Relaxed structures: Cu(111) on HfO2(101) (tetragonal zirconia structure)

The metal film is strained to fit the substrate, and the learned potential PET-MAD placed it. DFT then relaxed the substrate's upper half and the film's two nearest planes, with the rest of the film rigid.

The substrate's slab alone (24 Hf and 48 O atoms), relaxed in r2SCAN+rVV10:
72
Lattice="-6.2853 0 0 0 -14.2744 0 0 0 26.9281" pbc="T T F"
O -1.037 -12.677 5.5
O -1.037 -9.108 5.5
O -1.037 -5.54 5.5
O -1.037 -1.971 5.5
O -4.501 -10.75 5.749
O -4.501 -7.182 5.749
O -4.501 -3.613 5.749
O -4.501 -0.045 5.749
Hf -2.248 -14.212 6.448
Hf -5.469 -12.555 6.359
Hf -2.248 -10.643 6.448
Hf -5.469 -8.986 6.359
Hf -2.248 -7.074 6.448
Hf -5.469 -5.418 6.359
Hf -2.248 -3.506 6.448
Hf -5.469 -1.849 6.359
O -3.081 -12.484 7.045
O -3.081 -8.916 7.045
O -3.081 -5.347 7.045
O -3.081 -1.778 7.045
O -0.379 -10.83 7.266
O -0.379 -7.262 7.266
O -0.379 -3.693 7.266
O -0.379 -0.125 7.266
O -5.237 -12.607 8.417
O -5.237 -9.038 8.417
O -5.237 -5.47 8.417
O -5.237 -1.901 8.417
O -2.503 -10.706 8.719
O -2.503 -7.137 8.719
O -2.503 -3.569 8.719
O -2.503 0 8.719
Hf -3.349 -12.49 9.303
Hf -0.207 -10.706 9.303
Hf -3.349 -8.921 9.303
Hf -0.207 -7.137 9.303
Hf -3.349 -5.353 9.303
Hf -0.207 -3.569 9.303
Hf -3.349 -1.784 9.303
Hf -0.207 0 9.303
O -1.091 -12.494 9.901
O -1.091 -8.926 9.901
O -1.091 -5.357 9.901
O -1.091 -1.789 9.901
O -4.611 -10.822 10.186
O -4.611 -7.254 10.186
O -4.611 -3.685 10.186
O -4.611 -0.117 10.186
O -3.196 -12.612 11.343
O -3.196 -9.043 11.343
O -3.196 -5.475 11.343
O -3.196 -1.906 11.343
O -0.474 -10.707 11.559
O -0.474 -7.138 11.559
O -0.474 -3.57 11.559
O -0.474 -0.001 11.559
Hf -1.322 -12.44 12.152
Hf -4.387 -10.768 12.246
Hf -1.322 -8.871 12.152
Hf -4.387 -7.2 12.246
Hf -1.322 -5.303 12.152
Hf -4.387 -3.631 12.246
Hf -1.322 -1.734 12.152
Hf -4.387 -0.062 12.246
O -5.352 -12.535 12.862
O -5.352 -8.967 12.862
O -5.352 -5.398 12.862
O -5.352 -1.83 12.862
O -2.524 -10.879 13.096
O -2.524 -7.31 13.096
O -2.524 -3.742 13.096
O -2.524 -0.173 13.096

The strained film alone (68 Cu atoms), relaxed in r2SCAN+rVV10:
68
Lattice="-6.2853 0 0 0 -14.2744 0 0 0 26.9281" pbc="T T F"
Cu -5.461 -14.122 15.302
Cu -3.243 -13.282 15.302
Cu -1.025 -12.442 15.302
Cu -5.092 -11.603 15.302
Cu -2.873 -10.763 15.302
Cu -0.655 -9.923 15.302
Cu -4.722 -9.084 15.302
Cu -2.503 -8.244 15.302
Cu -0.285 -7.404 15.302
Cu -4.352 -6.565 15.302
Cu -2.134 -5.725 15.302
Cu -6.201 -4.885 15.302
Cu -3.982 -4.046 15.302
Cu -1.764 -3.206 15.302
Cu -5.831 -2.366 15.302
Cu -3.613 -1.527 15.302
Cu -1.394 -0.687 15.302
Cu -0.588 -13.772 17.376
Cu -4.654 -12.932 17.376
Cu -2.436 -12.092 17.376
Cu -0.218 -11.253 17.376
Cu -4.285 -10.413 17.376
Cu -2.066 -9.573 17.376
Cu -6.133 -8.734 17.376
Cu -3.915 -7.894 17.376
Cu -1.697 -7.054 17.376
Cu -5.764 -6.215 17.376
Cu -3.545 -5.375 17.376
Cu -1.327 -4.535 17.376
Cu -5.394 -3.696 17.376
Cu -3.176 -2.856 17.376
Cu -0.957 -2.016 17.376
Cu -5.024 -1.177 17.376
Cu -2.806 -0.337 17.376
Cu -4.216 -14.263 19.454
Cu -1.998 -13.423 19.454
Cu -6.065 -12.583 19.454
Cu -3.847 -11.744 19.454
Cu -1.628 -10.904 19.454
Cu -5.695 -10.064 19.454
Cu -3.477 -9.225 19.454
Cu -1.259 -8.385 19.454
Cu -5.326 -7.545 19.454
Cu -3.107 -6.706 19.454
Cu -0.889 -5.866 19.454
Cu -4.956 -5.026 19.454
Cu -2.737 -4.187 19.454
Cu -0.519 -3.347 19.454
Cu -4.586 -2.507 19.454
Cu -2.368 -1.668 19.454
Cu -0.149 -0.828 19.454
Cu -5.572 -13.983 21.51
Cu -3.354 -13.143 21.51
Cu -1.135 -12.303 21.51
Cu -5.202 -11.464 21.51
Cu -2.984 -10.624 21.51
Cu -0.766 -9.784 21.51
Cu -4.833 -8.945 21.51
Cu -2.614 -8.105 21.51
Cu -0.396 -7.266 21.51
Cu -4.463 -6.426 21.51
Cu -2.244 -5.586 21.51
Cu -0.026 -4.747 21.51
Cu -4.093 -3.907 21.51
Cu -1.875 -3.067 21.51
Cu -5.942 -2.227 21.51
Cu -3.723 -1.388 21.51
Cu -1.505 -0.548 21.51
